Relaxed structures: P21/c MoO2(010) on P4/nmm CaHI(001)

3 cells of MoO2(010) on 5 of CaHI(001), with [001] along [110]; the film is strained by +0.7% and −1.2% in the plane and +0.2% along its normal. The learned potential PET-MAD placed the film on the substrate, for up to three pairs of terminations. DFT then relaxed up to 6 Å on each side of the interface, with the rest of the substrate held and the rest of the film rigid, and the same atoms of each slab alone.

The interface (30 Ca, 30 H, 30 I, 30 Mo and 60 O atoms), relaxed in r2SCAN+rVV10:
180
Lattice="4.0116 4.0116 0 -12.0348 8.0232 0 0 0 51.84" pbc="T T F"
I -6.014 4.011 6.739
I -2.003 4.011 6.739
I 2.009 4.011 6.739
I -10.026 8.022 6.739
I -6.014 8.022 6.739
Ca 0.002 2.004 8.332
Ca -8.021 6.016 8.332
Ca -4.01 6.016 8.332
Ca 0.002 6.016 8.332
Ca -8.021 10.027 8.332
H -2.008 2.005 9.544
H 2.004 2.005 9.544
H -4.009 4.011 9.544
H 0.002 4.011 9.544
H -6.019 6.017 9.544
H -2.008 6.017 9.544
H -12.033 8.023 9.544
H -8.021 8.023 9.544
H -4.01 8.023 9.544
H -6.019 10.028 9.544
Ca -6.017 4.012 10.756
Ca -2.006 4.012 10.756
Ca 2.006 4.012 10.756
Ca -10.029 8.023 10.756
Ca -6.017 8.023 10.756
I 0 2.006 12.328
I -8.023 6.017 12.328
I -4.012 6.017 12.328
I 0 6.017 12.328
I -8.023 10.029 12.328
I -6.017 4.012 15.513
I -2.006 4.012 15.513
I 2.006 4.012 15.513
I -10.029 8.023 15.513
I -6.017 8.023 15.513
Ca 0 2.006 17.085
Ca -8.023 6.017 17.085
Ca -4.012 6.017 17.085
Ca 0 6.017 17.085
Ca -8.023 10.029 17.085
H 0 0 18.299
H -2.006 2.006 18.299
H 2.006 2.006 18.299
H -4.012 4.012 18.299
H 0 4.012 18.299
H -6.017 6.017 18.299
H -2.006 6.017 18.299
H -8.023 8.023 18.299
H -4.012 8.023 18.299
H -6.017 10.029 18.299
Ca -6.017 4.012 19.514
Ca -2.006 4.012 19.514
Ca 2.006 4.012 19.514
Ca -10.029 8.023 19.514
Ca -6.017 8.023 19.514
I 0 2.006 21.086
I -8.023 6.017 21.086
I -4.012 6.017 21.086
I 0 6.017 21.086
I -8.023 10.029 21.086
I -6.017 4.012 24.271
I -2.006 4.012 24.271
I 2.006 4.012 24.271
I -10.029 8.023 24.271
I -6.017 8.023 24.271
Ca 0.014 2 25.833
Ca -8.03 6.019 25.847
Ca -4.026 6.022 25.839
Ca 0 6.017 25.828
Ca -8.012 10.024 25.85
H -1.991 1.999 27.013
H -4.024 4.013 27.013
H 0.012 4.007 27.011
H -2.019 6.023 27.017
H -6.042 6.025 27.064
H -12.014 8.017 27.057
H -8.021 8.019 27.091
H -4.03 8.03 27.064
H -10.007 10.019 27.057
H -6.013 10.027 27.087
Ca -2.005 4.009 28.188
Ca 2.014 4.018 28.228
Ca -2.014 8.014 28.238
Ca -10.022 8.026 28.304
Ca -6.021 8.018 28.313
I 0.006 6.011 29.731
I -0.007 2.052 29.791
I -4.006 5.962 29.791
I -8.024 5.987 29.93
I -8.021 10.064 29.896
O -2.426 1.724 32.813
O -3.763 7.098 32.824
O -6.499 7.732 32.821
O -9.146 8.383 32.816
O 0.148 0.893 32.894
O -1.18 6.35 32.85
Mo 0.303 6.425 34.099
Mo -5.049 7.774 34.102
Mo -10.386 9.083 34.104
Mo -1.102 1.628 34.175
Mo -2.426 6.991 34.178
Mo -7.766 8.333 34.156
O 0.535 2.57 34.783
O -4.808 3.913 34.803
O -6.143 9.271 34.803
O -8.702 9.92 34.842
O -2.034 3.233 34.852
O -3.368 8.583 34.862
O -0.07 5.196 35.413
O -5.418 6.537 35.41
O -10.758 7.886 35.436
O 2.536 4.358 35.486
O -2.81 5.697 35.479
O -8.148 7.044 35.472
Mo 0.767 3.696 36.47
Mo -1.565 4.383 36.519
Mo -4.58 5.04 36.474
Mo -6.912 5.725 36.518
Mo -5.91 10.388 36.475
Mo -8.247 11.067 36.521
O 2.057 2.363 37.38
O -3.294 3.706 37.386
O -4.628 9.056 37.388
O -0.739 2.895 37.493
O -6.086 4.237 37.497
O -7.42 9.583 37.495
O 0.057 0.365 37.934
O 1.274 4.912 37.854
O -1.281 5.715 37.931
O -4.072 6.255 37.853
O -6.627 7.056 37.932
O -9.419 7.588 37.857
Mo -1.23 1.641 38.939
Mo -3.568 2.385 38.869
Mo -2.567 6.99 38.939
Mo -4.905 7.734 38.869
Mo -7.915 8.327 38.939
Mo -10.254 9.071 38.869
O 0.491 2.29 39.91
O -4.858 3.627 39.91
O -6.195 8.976 39.91
O -2.071 3.09 39.994
O -3.408 8.439 39.994
O -8.757 9.776 39.994
O -0.051 5.112 40.289
O -5.4 6.449 40.289
O -10.748 7.786 40.289
O 2.489 4.306 40.389
O -2.86 5.643 40.389
O -8.209 6.98 40.389
Mo 0.78 3.647 41.284
Mo -1.57 4.367 41.344
Mo -4.569 4.984 41.284
Mo -6.919 5.705 41.344
Mo -5.906 10.333 41.284
Mo -8.256 11.053 41.344
O 2.071 2.392 42.383
O -3.277 3.729 42.383
O -4.615 9.078 42.383
O -0.725 2.94 42.455
O -6.073 4.277 42.455
O -7.41 9.626 42.455
O 1.26 4.885 42.833
O -4.089 6.222 42.833
O -9.438 7.56 42.833
O 0.033 0.299 42.884
O -1.304 5.648 42.884
O -6.653 6.985 42.884
Mo 0.37 6.437 43.672
Mo -4.979 7.774 43.672
Mo -10.327 9.111 43.672
Mo -1.179 1.693 43.754
Mo -2.516 7.042 43.754
Mo -7.865 8.379 43.754
O 0.4 1.849 44.852
O -0.938 7.197 44.852
O -6.286 8.535 44.852
O -2.421 2.156 45.115
O -3.758 7.505 45.115
O -9.107 8.842 45.115

The strained slab of P21/c MoO2(010) alone (30 Mo and 60 O atoms), relaxed in r2SCAN+rVV10:
90
Lattice="4.0116 4.0116 0 -12.0348 8.0232 0 0 0 25.6" pbc="T T F"
O 0.172 1.019 6.734
O -2.441 1.725 6.712
O -1.165 6.368 6.734
O -3.778 7.073 6.712
O -6.514 7.705 6.734
O -9.127 8.41 6.712
Mo 0.301 6.432 7.995
Mo -5.048 7.769 7.995
Mo -10.397 9.106 7.995
Mo -1.087 1.648 8.061
Mo -2.424 6.997 8.061
Mo -7.773 8.334 8.061
O 0.54 2.586 8.695
O -2.028 3.238 8.749
O -4.809 3.923 8.695
O -3.365 8.586 8.749
O -6.146 9.272 8.695
O -8.714 9.924 8.749
O -0.068 5.209 9.311
O -5.417 6.546 9.311
O -10.766 7.883 9.311
O 2.543 4.371 9.372
O -2.806 5.709 9.372
O -8.155 7.046 9.372
Mo 0.771 3.71 10.369
Mo -1.563 4.392 10.415
Mo -4.577 5.047 10.369
Mo -6.912 5.729 10.415
Mo -5.915 10.396 10.369
Mo -8.249 11.078 10.415
O 2.057 2.375 11.279
O -3.292 3.713 11.28
O -4.629 9.061 11.28
O -0.737 2.905 11.389
O -6.085 4.243 11.389
O -7.423 9.591 11.389
O 1.277 4.926 11.748
O -4.072 6.263 11.748
O -9.42 7.6 11.748
O 0.058 0.377 11.826
O -1.279 5.726 11.826
O -6.628 7.063 11.826
Mo -1.229 1.65 12.835
Mo -3.567 2.395 12.764
Mo -2.566 6.999 12.835
Mo -4.904 7.743 12.764
Mo -7.915 8.336 12.835
Mo -10.253 9.081 12.764
O 0.491 2.3 13.805
O -4.857 3.637 13.805
O -6.195 8.985 13.805
O -2.07 3.099 13.89
O -3.408 8.448 13.89
O -8.756 9.785 13.89
O -0.051 5.121 14.184
O -5.399 6.458 14.184
O -10.748 7.795 14.184
O 2.489 4.315 14.285
O -2.86 5.652 14.285
O -8.208 6.989 14.285
Mo 0.78 3.656 15.18
Mo -1.57 4.377 15.24
Mo -4.569 4.993 15.18
Mo -6.918 5.714 15.24
Mo -5.906 10.342 15.18
Mo -8.256 11.062 15.24
O 2.072 2.401 16.278
O -3.277 3.738 16.278
O -4.614 9.087 16.278
O -0.724 2.949 16.35
O -6.073 4.287 16.35
O -7.41 9.635 16.35
O 1.26 4.895 16.728
O -4.089 6.232 16.728
O -9.438 7.569 16.728
O 0.034 0.309 16.78
O -1.303 5.657 16.78
O -6.652 6.995 16.78
Mo -1.179 1.702 17.65
Mo -3.641 2.435 17.567
Mo -2.516 7.051 17.65
Mo -4.978 7.783 17.567
Mo -7.865 8.388 17.65
Mo -10.327 9.121 17.567
O 0.4 1.858 18.747
O -0.937 7.207 18.747
O -6.286 8.544 18.747
O -2.421 2.166 19.01
O -3.758 7.514 19.01
O -9.107 8.852 19.01
